Relaxed structures from a DFT study of interstitial F in amorphous InGaZnO4 (cooled at 3 K/ps)

They can include metastable forms and reference structures, such as a clean host or a free molecule. Learned potentials proposed many of the starting structures, and made any amorphous part.

A periodic cell (FGa24In24O96Zn24, charge -1), relaxed in r2SCAN:
169
Lattice="12.9457 0 0 0 12.9457 0 0 0 12.9457" pbc="T T T"
Zn 3.511 4.861 -0.001
Zn 3.355 7.91 0.038
O 2.29 6.273 0.097
In 11.14 8.381 0.11
O 5.531 1.122 0.173
Zn 1.064 2.431 0.248
O 8.232 12.904 0.188
O 5.213 7.854 0.319
O 12.412 6.622 0.494
Ga 4.634 12.414 0.688
O 5.19 4.301 0.807
O 9.48 7.423 0.784
In 2.231 10.399 0.807
Ga 11.921 4.795 0.924
Ga 9.812 0.565 0.976
Zn 12.354 11.455 0.974
Zn 7.212 1.629 1.263
Ga 9.266 3.67 1.432
O 12.308 9.512 1.366
In 4.315 2.438 1.549
In 6.357 5.882 1.455
O 7.654 10.003 1.456
Zn 5.794 9.321 1.612
O 4.326 10.742 1.603
O 10.884 12.328 1.821
In 1.141 6.781 1.939
O 2.393 8.566 1.932
Ga 8.628 8.521 1.953
O 1.161 11.67 2.021
O 3.774 0.458 2.064
O 0.86 1.926 2.067
O 9.112 1.838 2.227
O 7.962 4.702 2.158
O 0.464 4.853 2.211
O 10.851 4.152 2.322
O 7.071 7.635 2.342
Zn 1.935 0.462 2.587
O 6.095 2.126 2.765
Ga 1.204 3.419 3.05
O 3.097 3.472 3.052
O 2.959 6.276 3.097
Ga 11.865 9.16 3.097
O 9.946 9.051 3.219
O 12.764 7.603 3.41
O 5.664 5.639 3.548
Ga 3.265 8.059 3.507
O 4.908 8.856 3.545
Zn 4.534 10.856 3.608
Zn 11.06 12.135 3.675
Ga 3.955 4.925 3.829
Zn 1.087 11.285 3.99
Ga 5.883 0.911 4.092
O 12.239 10.639 4.108
Zn 11.357 4.343 4.17
In 7.698 4.675 4.163
O 5.915 12.022 4.224
Zn 9.268 1.7 4.253
In 6.485 7.619 4.366
O 1.341 0.254 4.577
O 0.118 3.366 4.569
O 8.427 6.602 4.589
O 2.914 10.942 4.748
O 9.505 3.569 4.893
Ga 9.295 9.661 4.855
O 9.462 11.518 4.944
O 11.07 0.729 4.977
O 4.357 1.363 5.045
O 2.303 8.035 5.038
O 7.551 1.042 5.086
O 7.48 9.44 5.05
In 0.358 7.093 5.331
O 11.381 5.94 5.393
Zn 7.417 11.869 5.47
In 0.149 1.628 5.633
O 3.89 4.5 5.624
O 6.727 4.063 5.796
Ga 9.762 6.773 5.816
In 3.059 12.829 5.89
Ga 3.858 2.753 6.193
O 10.031 8.583 6.155
Ga 10.424 12.446 6.29
O 5.983 7.317 6.351
In 2.134 9.612 6.372
Zn 6.884 2.246 6.53
O 0.233 8.756 6.563
O 2.254 1.931 6.699
Ga 9.504 3.871 6.749
O 0.871 5.727 6.827
In 5.485 5.334 6.881
In 7.064 9.057 7.11
O 11.499 11.217 7.084
O 9.18 5.644 7.193
O 1.829 11.521 7.195
O 11.25 3.583 7.275
O 7.717 11.215 7.282
Zn 11.986 5.36 7.366
O 5.14 2.644 7.52
O 4.35 12.738 7.644
O 9.909 0.588 7.653
O 12.843 1.091 7.696
O 8.35 2.857 7.688
In 11.498 9.144 7.688
O 3.062 8.437 7.841
F 6.896 0.818 8.143
In 2.078 6.6 8.173
O 11.436 7.066 8.233
O 5.552 9.865 8.25
Zn 11.146 1.975 8.349
O 3.843 5.559 8.279
Zn 6.11 11.743 8.292
In 0.016 11.956 8.366
In 1.657 1.794 8.749
O 7.951 8.1 8.702
Zn 3.105 11.743 8.734
O 6.43 5.327 8.822
Ga 5.033 1.333 8.906
In 8.35 6.019 9.087
Ga 4.339 8.843 9.087
In 9.261 12.431 9.242
O 0.142 10.048 9.297
Ga 7.751 2.706 9.383
O 10.277 9.632 9.373
O 3.457 1.722 9.736
O 1.595 12.664 9.655
Ga 4.885 5.707 9.756
O 1.392 3.507 9.898
Ga 11.251 6.993 10.025
Ga 8.576 9.257 9.992
O 3.437 10.244 9.98
O 11.335 12.42 9.971
O 5.519 12.683 9.977
O 1.874 7.329 10.064
O 11.408 2.599 10.202
O 8.615 4.151 10.182
O 8.608 1.245 10.348
O 6.182 2.412 10.315
O 5.035 7.54 10.296
Zn 1.637 9.295 10.299
O 8.151 11.128 10.338
O 12.392 5.586 10.433
O 9.531 6.865 10.624
Ga 12.735 3.803 10.727
In 11.636 10.449 10.835
Zn 3.163 3.125 10.946
Zn 4.594 11.32 11.08
O 4.493 4.636 11.159
O 12.094 8.221 11.183
Zn 11.836 0.837 11.271
In 6.797 0.577 11.476
In 9.655 2.912 11.523
O 7.565 8.883 11.527
Ga 1.528 12.567 11.525
In 0.748 6.754 11.68
Ga 6.267 7.646 11.742
O 0.714 1.21 11.761
Zn 6.307 3.899 11.963
O 0.217 11.364 12.134
O 7.014 5.985 12.249
O 1.99 9.008 12.219
O 10.184 10.186 12.346
Zn 8.999 6.09 12.35
O 5.932 11.528 12.428
O 3.094 12.008 12.385
In 8.08 10.807 12.545
O 12.896 3.892 12.559
O 10.716 1.517 12.68
O 2.934 2.976 12.893
O 7.908 2.958 12.876
O 10.129 4.557 12.864

A periodic cell (FGa24In24O96Zn24, charge -1), relaxed in HSE06:
169
Lattice="12.9457 0 0 0 12.9457 0 0 0 12.9457" pbc="T T T"
Zn 3.343 7.907 0.046
O 2.282 6.272 0.097
In 11.145 8.387 0.106
O 5.534 1.126 0.164
Zn 1.077 2.444 0.244
O 8.234 12.891 0.174
O 5.207 7.89 0.3
O 12.42 6.622 0.504
Ga 4.63 12.425 0.679
O 5.193 4.313 0.807
O 9.49 7.436 0.769
In 2.262 10.401 0.824
Ga 11.925 4.798 0.932
Ga 9.803 0.561 0.971
Zn 12.357 11.442 0.983
Zn 7.21 1.637 1.257
Ga 9.274 3.668 1.442
O 12.283 9.505 1.375
O 7.655 9.981 1.423
In 4.312 2.445 1.54
In 6.383 5.857 1.469
Zn 5.79 9.325 1.6
O 4.326 10.758 1.604
O 10.889 12.345 1.822
In 1.142 6.776 1.949
Ga 8.63 8.515 1.945
O 2.392 8.558 1.938
O 3.757 0.478 2.028
O 1.172 11.655 2.02
O 0.876 1.938 2.065
O 9.112 1.836 2.223
O 7.963 4.674 2.19
O 0.466 4.855 2.222
O 10.855 4.159 2.326
O 7.083 7.614 2.336
Zn 1.927 0.458 2.58
O 6.073 2.11 2.75
O 3.102 3.484 3.044
Ga 1.21 3.421 3.055
O 2.949 6.279 3.126
Ga 11.857 9.148 3.102
O 9.938 9.044 3.219
O 12.775 7.605 3.421
O 5.666 5.637 3.547
Ga 3.262 8.061 3.513
O 4.909 8.848 3.533
Zn 4.533 10.849 3.617
Zn 11.044 12.118 3.677
Ga 3.958 4.927 3.832
Zn 1.089 11.28 3.99
Ga 5.876 0.91 4.085
O 12.24 10.631 4.098
Zn 11.37 4.343 4.175
In 7.711 4.686 4.189
O 5.926 12.025 4.182
Zn 9.26 1.706 4.253
In 6.489 7.613 4.35
O 1.344 0.246 4.58
O 0.121 3.337 4.571
O 8.431 6.598 4.605
O 2.919 10.947 4.769
O 9.505 3.569 4.908
Ga 9.293 9.646 4.86
O 11.068 0.709 4.992
O 4.354 1.343 5.049
O 2.297 8.068 5.038
O 7.487 9.403 5.04
O 9.466 11.501 4.957
O 7.539 1.052 5.075
In 0.363 7.125 5.342
O 11.394 5.947 5.393
Zn 7.412 11.863 5.436
In 0.148 1.603 5.622
O 3.907 4.482 5.621
O 6.735 4.082 5.81
Ga 9.775 6.772 5.82
In 3.051 12.825 5.898
O 10.058 8.577 6.142
Ga 3.864 2.738 6.192
O 5.964 7.316 6.321
Ga 10.422 12.434 6.305
In 2.136 9.616 6.389
Zn 6.892 2.254 6.536
O 0.234 8.781 6.565
O 2.259 1.922 6.698
Ga 9.509 3.873 6.761
O 0.885 5.769 6.831
In 5.479 5.349 6.871
In 7.028 9.052 7.094
O 11.495 11.216 7.109
O 9.196 5.646 7.199
O 7.655 11.177 7.226
O 1.82 11.52 7.198
O 11.248 3.596 7.29
Zn 12.003 5.369 7.356
O 5.144 2.622 7.513
O 4.339 12.726 7.641
O 9.917 0.572 7.673
O 12.852 1.085 7.683
O 8.356 2.859 7.7
In 11.499 9.143 7.69
O 3.052 8.442 7.854
F 6.902 0.806 8.144
In 2.086 6.609 8.19
O 11.461 7.073 8.238
Zn 11.165 1.98 8.346
O 3.848 5.576 8.276
O 5.546 9.844 8.266
Zn 6.097 11.731 8.273
In 0.016 11.953 8.373
In 1.66 1.789 8.736
O 7.966 8.108 8.664
Zn 3.089 11.746 8.739
O 6.431 5.355 8.804
Ga 5.036 1.318 8.897
In 8.348 6.026 9.073
Ga 4.327 8.843 9.102
O 0.139 10.062 9.315
In 9.292 12.487 9.303
Ga 7.743 2.707 9.389
O 10.297 9.587 9.389
O 3.457 1.722 9.709
Ga 4.894 5.715 9.749
O 1.581 12.676 9.658
O 1.376 3.477 9.898
Ga 11.257 6.997 10.022
Ga 8.571 9.274 9.952
O 3.432 10.246 9.982
O 11.34 12.424 9.989
O 5.52 12.678 9.971
O 1.861 7.324 10.078
O 11.396 2.606 10.211
O 8.587 4.152 10.193
O 6.176 2.399 10.308
O 5.037 7.538 10.298
Zn 1.629 9.293 10.32
O 8.181 11.139 10.317
O 8.593 1.26 10.371
O 12.396 5.584 10.44
O 9.537 6.829 10.601
Ga 12.729 3.801 10.731
In 11.628 10.448 10.835
Zn 3.173 3.114 10.931
O 4.501 4.637 11.142
Zn 4.586 11.329 11.082
O 12.097 8.208 11.195
Zn 11.839 0.854 11.291
In 6.779 0.574 11.475
In 9.642 2.928 11.53
O 7.559 8.896 11.484
Ga 1.513 12.556 11.529
In 0.737 6.739 11.688
Ga 6.269 7.66 11.746
O 0.715 1.198 11.785
Zn 6.31 3.907 11.966
O 0.19 11.374 12.128
O 2.003 9.039 12.236
O 7.014 6.006 12.273
Zn 9.004 6.096 12.342
O 10.185 10.184 12.339
O 5.933 11.538 12.425
O 3.086 12.009 12.381
In 8.086 10.801 12.528
O 12.887 3.893 12.561
O 10.685 1.523 12.674
O 2.946 2.986 12.881
O 7.907 2.972 12.884
O 10.123 4.555 12.875
Zn 3.519 4.867 12.925
